Relaxed crystal structures

NbPt3 (P21/m), relaxed in r2SCAN:
{"group": "P2_1/m", "cell": {"a": 4.897, "b": 5.568, "c": 9.343, "beta": 100.69}, "sites": [["Nb", "2e", 0.1199, 0.25, 0.3779], ["Nb", "2e", 0.287, 0.25, 0.8725], ["Pt", "2e", 0.7076, 0.25, 0.1283], ["Pt", "2e", 0.8919, 0.25, 0.6246], ["Pt", "4f", 0.2085, 0.0015, 0.1226], ["Pt", "4f", 0.381, 0.501, 0.6259]]}

NbRu (Immm), no spin, relaxed in r2SCAN:
{"group": "Immm", "cell": {"a": 4.334, "b": 6.91, "c": 12.637}, "sites": [["Nb", "2a", 0, 0, 0], ["Nb", "2d", 0.5, 0, 0.5], ["Nb", "4i", 0, 0, 0.3152], ["Nb", "4j", 0.5, 0, 0.1409], ["Ru", "4h", 0, 0.2131, 0.5], ["Ru", "8l", 0, 0.2741, 0.1677]]}

NbRh (P2/m), relaxed in r2SCAN:
{"group": "P2/m", "cell": {"a": 4.867, "b": 2.838, "c": 7.017, "beta": 104.02}, "sites": [["Nb", "1a", 0, 0, 0], ["Nb", "2m", 0.2553, 0, 0.6654], ["Rh", "1e", 0.5, 0.5, 0], ["Rh", "2n", 0.2558, 0.5, 0.3331]]}

Nb (Pm-3n), no spin, relaxed in r2SCAN:
{"group": "Pm-3n", "cell": {"a": 5.29}, "sites": [["Nb", "6c", 0.25, 0, 0.5], ["Nb", "2a", 0, 0, 0]]}

Ru2MoAl (Fm-3m), relaxed in r2SCAN:
{"group": "Fm-3m", "cell": {"a": 6.082}, "sites": [["Ru", "8c", 0.25, 0.25, 0.25], ["Mo", "4a", 0, 0, 0], ["Al", "4b", 0.5, 0.5, 0.5]]}
